Relaxed structures: Pm-3m YZn(110) on Fm-3m SrS(100)

6 cells of YZn(110) on 6 of SrS(100), with [1-12] along [011]; the film is strained by +3.8% and −2.1% in the plane and −0.5% along its normal. The learned potential PET-MAD placed the film on the substrate, for up to three pairs of terminations. DFT then relaxed up to 6 Å on each side of the interface, with the rest of the substrate held and the rest of the film rigid, and the same atoms of each slab alone.

The interface (36 S, 36 Sr, 30 Y and 30 Zn atoms), relaxed in r2SCAN+rVV10:
132
Lattice="8.5205 0 0 0 12.7808 0 0 0 40.96" pbc="T T F"
S 0.004 0.003 6.515
S 4.264 0.003 6.515
S 0.004 4.264 6.515
S 4.264 4.264 6.515
S 0.004 8.524 6.515
S 4.264 8.524 6.515
Sr 2.134 2.133 6.561
Sr 6.394 2.133 6.561
Sr 2.134 6.393 6.561
Sr 6.394 6.393 6.561
Sr 2.134 10.653 6.561
Sr 6.394 10.653 6.561
Sr 0.005 0.004 9.503
Sr 4.265 0.004 9.503
S 2.133 2.134 9.518
S 6.393 2.134 9.518
Sr 0.005 4.264 9.503
Sr 4.265 4.264 9.503
S 2.133 6.395 9.518
S 6.393 6.395 9.518
Sr 0.005 8.524 9.503
Sr 4.265 8.524 9.503
S 2.133 10.655 9.518
S 6.393 10.655 9.518
S 0 0 12.525
S 4.26 0 12.525
Sr 2.13 2.13 12.525
Sr 6.39 2.13 12.525
S 0 4.26 12.525
S 4.26 4.26 12.525
Sr 2.13 6.39 12.525
Sr 6.39 6.39 12.525
S 0 8.521 12.525
S 4.26 8.521 12.525
Sr 2.13 10.651 12.525
Sr 6.39 10.651 12.525
Sr 0 0 15.537
Sr 4.26 0 15.537
S 2.13 2.13 15.537
S 6.39 2.13 15.537
Sr 0 4.26 15.537
Sr 4.26 4.26 15.537
S 2.13 6.39 15.537
S 6.39 6.39 15.537
Sr 0 8.521 15.537
Sr 4.26 8.521 15.537
S 2.13 10.651 15.537
S 6.39 10.651 15.537
Sr 6.384 2.146 18.529
S 4.266 4.258 18.528
Sr 2.139 6.359 18.534
S 0.031 8.515 18.547
S 4.216 8.579 18.516
Sr 2.086 10.683 18.525
S 4.285 12.719 18.505
Sr 2.137 2.133 18.555
S 8.506 4.267 18.587
Sr 6.364 6.397 18.576
Sr 6.43 10.616 18.566
S 8.496 12.774 18.55
Sr 4.129 8.622 21.426
Sr 4.352 12.708 21.4
S 2.222 2.004 21.471
S 6.321 2.115 21.517
S 2.203 6.358 21.523
S 6.254 6.549 21.544
Sr 0.042 8.358 21.527
Sr 8.484 0.131 21.56
Sr 4.261 4.233 21.567
Sr 8.509 4.259 21.603
S 6.521 10.491 21.818
S 1.995 10.81 21.999
Y 5.854 1.945 24.348
Y 2.744 6.342 24.359
Y 5.865 8.18 24.387
Y 0.066 10.522 24.444
Zn 2.81 3.115 24.505
Zn 5.811 5.087 24.537
Zn 5.576 11.615 24.493
Y 2.777 12.739 24.497
Zn 3.08 9.37 24.57
Zn 0.08 0.98 24.77
Zn 0.051 7.393 24.757
Y 0.062 4.133 25.048
Y 4.315 4.134 26.861
Zn 4.276 7.325 26.928
Zn 7.162 9.333 26.88
Zn 1.481 11.66 26.945
Zn 4.388 0.941 26.959
Zn 7.043 2.799 27.023
Zn 1.596 5.441 27.044
Y 4.344 10.518 26.974
Y 7.166 12.539 27.014
Y 1.529 2.033 27.121
Y 7.127 6.233 27.114
Y 1.493 8.499 27.055
Zn 0.061 0.936 29.502
Y 5.741 2.001 29.502
Zn 2.901 3.066 29.502
Y 0.061 4.131 29.502
Zn 5.741 5.196 29.502
Y 2.901 6.261 29.502
Zn 0.061 7.326 29.502
Y 5.741 8.392 29.502
Zn 2.901 9.457 29.502
Y 0.061 10.522 29.502
Zn 5.741 11.587 29.502
Y 2.901 12.652 29.502
Zn 4.325 0.935 32.02
Y 1.486 2.001 31.982
Zn 7.165 3.065 32.02
Y 4.326 4.131 31.982
Zn 1.485 5.195 32.02
Y 7.167 6.261 31.982
Zn 4.325 7.325 32.02
Y 1.486 8.391 31.982
Zn 7.165 9.455 32.02
Y 4.326 10.521 31.982
Zn 1.485 11.585 32.02
Y 7.167 12.651 31.982
Zn 0.065 0.927 34.427
Y 5.743 1.992 34.445
Zn 2.905 3.057 34.427
Y 0.062 4.122 34.445
Zn 5.745 5.187 34.427
Y 2.902 6.252 34.445
Zn 0.065 7.317 34.427
Y 5.743 8.382 34.445
Zn 2.905 9.447 34.427
Y 0.062 10.512 34.445
Zn 5.745 11.578 34.427
Y 2.902 12.642 34.445

The strained slab of Pm-3m YZn(110) alone (30 Y and 30 Zn atoms), relaxed in r2SCAN+rVV10:
60
Lattice="8.5205 0 0 0 12.7808 0 0 0 23.04" pbc="T T F"
Zn 0.065 0.926 6.597
Y 5.746 1.992 6.577
Zn 2.906 3.057 6.597
Y 0.065 4.122 6.577
Zn 5.746 5.187 6.597
Y 2.905 6.252 6.577
Zn 0.065 7.317 6.597
Y 5.746 8.382 6.577
Zn 2.906 9.447 6.597
Y 0.065 10.512 6.577
Zn 5.746 11.577 6.597
Y 2.905 12.642 6.577
Zn 4.324 0.933 9.002
Y 1.482 1.994 9.042
Zn 7.164 3.063 9.002
Y 4.322 4.124 9.042
Zn 1.484 5.194 9.002
Y 7.162 6.255 9.042
Zn 4.324 7.324 9.002
Y 1.482 8.385 9.042
Zn 7.164 9.454 9.002
Y 4.322 10.515 9.042
Zn 1.484 11.584 9.002
Y 7.162 12.645 9.042
Zn 0.062 0.933 11.52
Y 5.742 1.998 11.52
Zn 2.902 3.063 11.52
Y 0.062 4.128 11.52
Zn 5.742 5.194 11.52
Y 2.902 6.259 11.52
Zn 0.062 7.324 11.52
Y 5.742 8.389 11.52
Zn 2.902 9.454 11.52
Y 0.062 10.519 11.52
Zn 5.742 11.584 11.52
Y 2.902 12.649 11.52
Zn 4.326 0.932 14.038
Y 1.487 1.998 14
Zn 7.166 3.062 14.038
Y 4.327 4.128 14
Zn 1.486 5.192 14.038
Y 7.167 6.258 14
Zn 4.326 7.322 14.038
Y 1.487 8.388 14
Zn 7.166 9.452 14.038
Y 4.327 10.518 14
Zn 1.486 11.582 14.038
Y 7.167 12.649 14
Zn 0.066 0.924 16.445
Zn 2.906 3.054 16.445
Zn 5.746 5.184 16.445
Zn 0.066 7.315 16.445
Zn 2.906 9.445 16.445
Zn 5.746 11.575 16.445
Y 5.743 1.989 16.463
Y 0.063 4.119 16.463
Y 2.903 6.249 16.463
Y 5.743 8.379 16.463
Y 0.063 10.509 16.463
Y 2.903 12.639 16.463
